Relaxed structures: P-3m1 MgCl2(0001) on F-43m CuCl(110)

11 cells of MgCl2(0001) on 6 of CuCl(110), with [5-4-10] along [1-1-1]; the film is strained by +1.6% and −4.7% in the plane and +1.9% along its normal. The learned potential PET-MAD placed the film on the substrate, for up to three pairs of terminations. DFT then relaxed up to 6 Å on each side of the interface, with the rest of the substrate held and the rest of the film rigid, and the same atoms of each slab alone.

The interface (160 Cl, 72 Cu and 44 Mg atoms), relaxed in r2SCAN+rVV10:
276
Lattice="7.5365 5.3291 0 -7.5365 10.6583 0 0 0 60.48" pbc="T T F"
Cl 0.012 3.621 7.873
Cl 3.78 3.621 7.873
Cl -3.757 8.95 7.873
Cl 0.012 8.95 7.873
Cl 3.78 8.95 7.873
Cl 0.012 14.279 7.873
Cu -1.87 2.866 8.939
Cu 1.899 2.866 8.939
Cu -5.638 8.195 8.939
Cu -1.87 8.195 8.939
Cu 1.899 8.195 8.939
Cu -1.87 13.525 8.939
Cu 0.015 4.483 9.91
Cu 3.783 4.483 9.91
Cu -3.753 9.812 9.91
Cu 0.015 9.812 9.91
Cu 3.783 9.812 9.91
Cu 0.015 15.141 9.91
Cl -1.877 6.169 10.013
Cl 1.891 6.169 10.013
Cl 5.659 6.169 10.013
Cl -5.646 11.498 10.013
Cl -1.877 11.498 10.013
Cl 1.891 11.498 10.013
Cu 1.88 2.542 11.48
Cu -1.888 7.871 11.48
Cu 1.88 7.871 11.48
Cu 5.648 7.871 11.48
Cu -1.888 13.2 11.48
Cu 1.88 13.2 11.48
Cl -0.001 3.783 12.046
Cl 3.767 3.783 12.046
Cl -3.769 9.112 12.046
Cl -0.001 9.112 12.046
Cl 3.767 9.112 12.046
Cl -0.001 14.441 12.046
Cu 0 0 13.734
Cl 1.884 1.332 13.734
Cu -3.768 5.329 13.734
Cu 0 5.329 13.734
Cu 3.768 5.329 13.734
Cl -1.884 6.661 13.734
Cl 1.884 6.661 13.734
Cl 5.652 6.661 13.734
Cu -3.768 10.658 13.734
Cu 0 10.658 13.734
Cl -1.884 11.991 13.734
Cl 1.884 11.991 13.734
Cu -1.884 2.665 15.618
Cu 1.884 2.665 15.618
Cl 0 3.997 15.618
Cl 3.768 3.997 15.618
Cu -5.652 7.994 15.618
Cu -1.884 7.994 15.618
Cu 1.884 7.994 15.618
Cl -3.768 9.326 15.618
Cl 0 9.326 15.618
Cl 3.768 9.326 15.618
Cu -1.884 13.323 15.618
Cl 0 14.655 15.618
Cu 0 0 17.502
Cl 1.884 1.332 17.502
Cu -3.768 5.329 17.502
Cu 0 5.329 17.502
Cu 3.768 5.329 17.502
Cl -1.884 6.661 17.502
Cl 1.884 6.661 17.502
Cl 5.652 6.661 17.502
Cu -3.768 10.658 17.502
Cu 0 10.658 17.502
Cl -1.884 11.991 17.502
Cl 1.884 11.991 17.502
Cu -1.884 2.665 19.386
Cu 1.884 2.665 19.386
Cl 0 3.997 19.386
Cl 3.768 3.997 19.386
Cu -5.652 7.994 19.386
Cu -1.884 7.994 19.386
Cu 1.884 7.994 19.386
Cl -3.768 9.326 19.386
Cl 0 9.326 19.386
Cl 3.768 9.326 19.386
Cu -1.884 13.323 19.386
Cl 0 14.655 19.386
Cu 0 0 21.27
Cl 1.884 1.332 21.27
Cu -3.768 5.329 21.27
Cu 0 5.329 21.27
Cu 3.768 5.329 21.27
Cl -1.884 6.661 21.27
Cl 1.884 6.661 21.27
Cl 5.652 6.661 21.27
Cu -3.768 10.658 21.27
Cu 0 10.658 21.27
Cl -1.884 11.991 21.27
Cl 1.884 11.991 21.27
Cu -1.884 2.665 23.155
Cu 1.884 2.665 23.155
Cl 0 3.997 23.155
Cl 3.768 3.997 23.155
Cu -5.652 7.994 23.155
Cu -1.884 7.994 23.155
Cu 1.884 7.994 23.155
Cl -3.768 9.326 23.155
Cl 0 9.326 23.155
Cl 3.768 9.326 23.155
Cu -1.884 13.323 23.155
Cl 0 14.655 23.155
Cl -1.884 6.437 24.832
Cl 1.874 6.426 24.814
Cl 5.641 6.425 24.812
Cl -5.664 11.769 24.835
Cl -1.897 11.77 24.835
Cl 1.879 11.764 24.828
Cu -0.027 5.157 25.415
Cu 3.739 5.151 25.396
Cu -3.799 10.5 25.41
Cu -0.026 10.503 25.401
Cu 3.75 10.504 25.411
Cu -0.029 15.816 25.391
Cl 0.057 3.466 26.908
Cl 3.816 3.47 26.901
Cu 1.915 7.072 26.93
Cu 5.734 7.064 26.933
Cl -3.708 8.794 26.886
Cl 0.038 8.807 26.887
Cl 3.821 8.797 26.884
Cl 0.064 14.114 26.872
Cu 2.005 1.712 26.974
Cu -1.823 7.045 26.97
Cu -1.783 12.393 26.969
Cu 1.982 12.378 26.964
Cu 0.075 0.139 27.942
Cu 3.773 5.5 27.94
Cu -3.694 5.464 27.969
Cu 0.041 5.48 27.964
Cu -3.647 10.797 27.966
Cu 0.084 10.812 27.96
Cl 5.7 6.214 28.959
Cl -1.834 6.271 29.039
Cl 1.913 6.321 28.997
Cl -5.571 11.517 29.008
Cl -1.795 11.604 29.031
Cl 1.958 11.585 29.024
Cl -1.085 4.53 32.131
Cl -3.841 6.969 32.08
Cl -0.407 7.929 32.082
Cl 3.021 8.89 32.098
Cl -6.604 9.409 32.098
Cl -3.181 10.369 32.088
Cl 0.252 11.333 32.087
Cl -2.49 13.776 32.129
Cl 1.621 2.153 32.178
Cl 2.342 5.505 32.188
Cl 5.747 6.5 32.214
Mg -3.145 5.043 33.483
Mg 0.28 6.013 33.518
Mg -2.459 8.434 33.464
Mg 0.966 9.403 33.469
Mg -5.208 10.855 33.506
Mg -1.782 11.825 33.48
Mg 1.649 12.795 33.465
Mg -1.092 15.211 33.545
Mg -0.403 2.627 33.586
Mg 3.025 3.586 33.575
Mg 3.705 6.985 33.568
Cl 0.311 0.672 34.941
Cl -1.77 6.515 34.879
Cl 1.648 7.495 34.909
Cl 5.075 8.472 34.94
Cl -4.501 8.914 34.871
Cl -1.079 9.889 34.864
Cl 2.345 10.867 34.865
Cl -3.802 12.294 34.913
Cl -0.382 13.267 34.888
Cl 0.973 4.099 34.958
Cl 4.413 5.044 34.962
Cl 1.756 2.174 38.015
Cl -0.985 4.597 38.015
Cl 2.441 5.566 38.015
Cl 5.867 6.535 38.015
Cl -3.725 7.019 38.015
Cl -0.299 7.988 38.015
Cl 3.126 8.957 38.015
Cl -6.466 9.441 38.015
Cl -3.04 10.41 38.015
Cl 0.386 11.379 38.015
Cl -2.355 13.802 38.015
Mg -0.288 2.665 39.407
Mg 3.138 3.634 39.407
Mg -3.028 5.087 39.407
Mg 0.398 6.056 39.407
Mg 3.823 7.025 39.407
Mg -2.343 8.478 39.407
Mg 1.083 9.447 39.407
Mg -5.084 10.901 39.407
Mg -1.658 11.87 39.407
Mg 1.768 12.839 39.407
Mg -0.973 15.261 39.407
Cl 0.41 0.734 40.797
Cl 1.095 4.125 40.797
Cl 4.521 5.094 40.797
Cl -1.645 6.547 40.797
Cl 1.78 7.516 40.797
Cl 5.206 8.485 40.797
Cl -4.386 8.97 40.797
Cl -0.96 9.939 40.797
Cl 2.466 10.908 40.797
Cl -3.701 12.361 40.797
Cl -0.275 13.33 40.797
Cl 1.756 2.174 43.974
Cl -0.985 4.597 43.974
Cl 2.441 5.566 43.974
Cl 5.867 6.535 43.974
Cl -3.725 7.019 43.974
Cl -0.299 7.988 43.974
Cl 3.126 8.957 43.974
Cl -6.466 9.441 43.974
Cl -3.04 10.41 43.974
Cl 0.386 11.379 43.974
Cl -2.355 13.802 43.974
Mg -0.288 2.665 45.365
Mg 3.138 3.634 45.365
Mg -3.028 5.087 45.365
Mg 0.398 6.056 45.365
Mg 3.823 7.025 45.365
Mg -2.343 8.478 45.365
Mg 1.083 9.447 45.365
Mg -5.084 10.901 45.365
Mg -1.658 11.87 45.365
Mg 1.768 12.839 45.365
Mg -0.973 15.261 45.365
Cl 0.41 0.734 46.755
Cl 1.095 4.125 46.755
Cl 4.521 5.094 46.755
Cl -1.645 6.547 46.755
Cl 1.78 7.516 46.755
Cl 5.206 8.485 46.755
Cl -4.386 8.97 46.755
Cl -0.96 9.939 46.755
Cl 2.466 10.908 46.755
Cl -3.701 12.361 46.755
Cl -0.275 13.33 46.755
Cl 1.863 2.219 49.854
Cl -0.877 4.642 49.854
Cl 2.548 5.611 49.854
Cl 5.974 6.58 49.854
Cl -3.618 7.064 49.854
Cl -0.192 8.033 49.854
Cl 3.233 9.002 49.854
Cl -6.359 9.486 49.854
Cl -2.933 10.455 49.854
Cl 0.493 11.424 49.854
Cl -2.248 13.847 49.854
Mg -0.176 2.71 51.242
Mg 3.25 3.679 51.242
Mg -2.917 5.132 51.242
Mg 0.509 6.101 51.242
Mg 3.935 7.07 51.242
Mg -2.231 8.523 51.242
Mg 1.194 9.492 51.242
Mg -4.972 10.946 51.242
Mg -1.546 11.915 51.242
Mg 1.879 12.884 51.242
Mg -0.861 15.306 51.242
Cl 0.523 0.783 52.64
Cl -2.218 3.205 52.64
Cl 1.208 4.174 52.64
Cl 4.633 5.143 52.64
Cl -1.533 6.596 52.64
Cl 1.893 7.565 52.64
Cl -4.273 9.018 52.64
Cl -0.848 9.987 52.64
Cl 2.578 10.956 52.64
Cl -3.588 12.41 52.64
Cl -0.163 13.379 52.64

The strained slab of P-3m1 MgCl2(0001) alone (88 Cl and 44 Mg atoms), relaxed in r2SCAN+rVV10:
132
Lattice="7.5365 5.3291 0 -7.5365 10.6583 0 0 0 33.6" pbc="T T F"
Cl 1.647 2.114 6.553
Cl -1.093 4.536 6.551
Cl 2.333 5.506 6.55
Cl 5.758 6.475 6.552
Cl -3.833 6.96 6.553
Cl -0.407 7.929 6.55
Cl 3.018 8.897 6.552
Cl -6.575 9.382 6.554
Cl -3.149 10.349 6.557
Cl 0.275 11.32 6.551
Cl -2.463 13.742 6.553
Mg -0.395 2.609 7.949
Mg 3.031 3.579 7.949
Mg -3.134 5.031 7.949
Mg 0.291 6.001 7.945
Mg 3.716 6.97 7.947
Mg 0.975 9.392 7.947
Mg 1.66 12.782 7.95
Mg -2.452 8.422 7.954
Mg -5.191 10.846 7.951
Mg -1.765 11.814 7.951
Mg -1.08 15.205 7.95
Cl 0.306 0.678 9.338
Cl 0.992 4.071 9.334
Cl 4.417 5.038 9.336
Cl -1.746 6.493 9.335
Cl 1.678 7.461 9.333
Cl 5.103 8.431 9.335
Cl -4.491 8.914 9.339
Cl -1.063 9.884 9.335
Cl 2.363 10.851 9.335
Cl -3.804 12.307 9.337
Cl -0.377 13.276 9.337
Cl 1.755 2.174 12.425
Cl -0.986 4.596 12.425
Cl 2.44 5.565 12.425
Cl 5.865 6.534 12.425
Cl -3.726 7.018 12.425
Cl -0.301 7.987 12.425
Cl 3.125 8.956 12.425
Cl -6.467 9.441 12.425
Cl -3.041 10.41 12.425
Cl 0.384 11.379 12.425
Cl -2.356 13.801 12.425
Mg -0.289 2.664 13.816
Mg 3.137 3.633 13.816
Mg -3.03 5.087 13.816
Mg 0.396 6.055 13.816
Mg 3.822 7.024 13.816
Mg -2.344 8.478 13.816
Mg 1.081 9.447 13.816
Mg -5.085 10.9 13.816
Mg -1.659 11.869 13.816
Mg 1.766 12.838 13.816
Mg -0.974 15.26 13.816
Cl 0.409 0.733 15.207
Cl 1.094 4.124 15.207
Cl 4.52 5.093 15.207
Cl -1.647 6.547 15.207
Cl 1.779 7.516 15.207
Cl 5.205 8.485 15.207
Cl -4.387 8.969 15.207
Cl -0.962 9.938 15.207
Cl 2.464 10.907 15.207
Cl -3.702 12.36 15.207
Cl -0.276 13.329 15.207
Cl 1.755 2.174 18.383
Cl -0.986 4.596 18.383
Cl 2.44 5.565 18.383
Cl 5.865 6.534 18.383
Cl -3.726 7.018 18.383
Cl -0.301 7.987 18.383
Cl 3.125 8.956 18.383
Cl -6.467 9.441 18.383
Cl -3.041 10.41 18.383
Cl 0.384 11.379 18.383
Cl -2.356 13.801 18.383
Mg -0.289 2.664 19.775
Mg 3.137 3.633 19.775
Mg -3.03 5.087 19.775
Mg 0.396 6.055 19.775
Mg 3.822 7.024 19.775
Mg -2.344 8.478 19.775
Mg 1.081 9.447 19.775
Mg -5.085 10.9 19.775
Mg -1.659 11.869 19.775
Mg 1.766 12.838 19.775
Mg -0.974 15.26 19.775
Cl 0.409 0.733 21.165
Cl 1.094 4.124 21.165
Cl 4.52 5.093 21.165
Cl -1.647 6.547 21.165
Cl 1.779 7.516 21.165
Cl 5.205 8.485 21.165
Cl -4.387 8.969 21.165
Cl -0.962 9.938 21.165
Cl 2.464 10.907 21.165
Cl -3.702 12.36 21.165
Cl -0.276 13.329 21.165
Cl 1.862 2.219 24.264
Cl -0.879 4.641 24.264
Cl 2.547 5.61 24.264
Cl 5.972 6.579 24.264
Cl -3.619 7.063 24.264
Cl -0.194 8.032 24.264
Cl 3.232 9.001 24.264
Cl -6.36 9.486 24.264
Cl -2.934 10.455 24.264
Cl 0.491 11.424 24.264
Cl -2.249 13.846 24.264
Mg -0.177 2.709 25.652
Mg 3.248 3.678 25.652
Mg -2.918 5.131 25.652
Mg 0.508 6.1 25.652
Mg 3.933 7.069 25.652
Mg -2.233 8.523 25.652
Mg 1.193 9.492 25.652
Mg -4.973 10.945 25.652
Mg -1.548 11.914 25.652
Mg 1.878 12.883 25.652
Mg -0.862 15.305 25.652
Cl 0.521 0.782 27.05
Cl -2.219 3.204 27.05
Cl 1.206 4.173 27.05
Cl 4.632 5.142 27.05
Cl -1.534 6.595 27.05
Cl 1.891 7.564 27.05
Cl -4.275 9.018 27.05
Cl -0.849 9.987 27.05
Cl 2.577 10.956 27.05
Cl -3.59 12.409 27.05
Cl -0.164 13.378 27.05
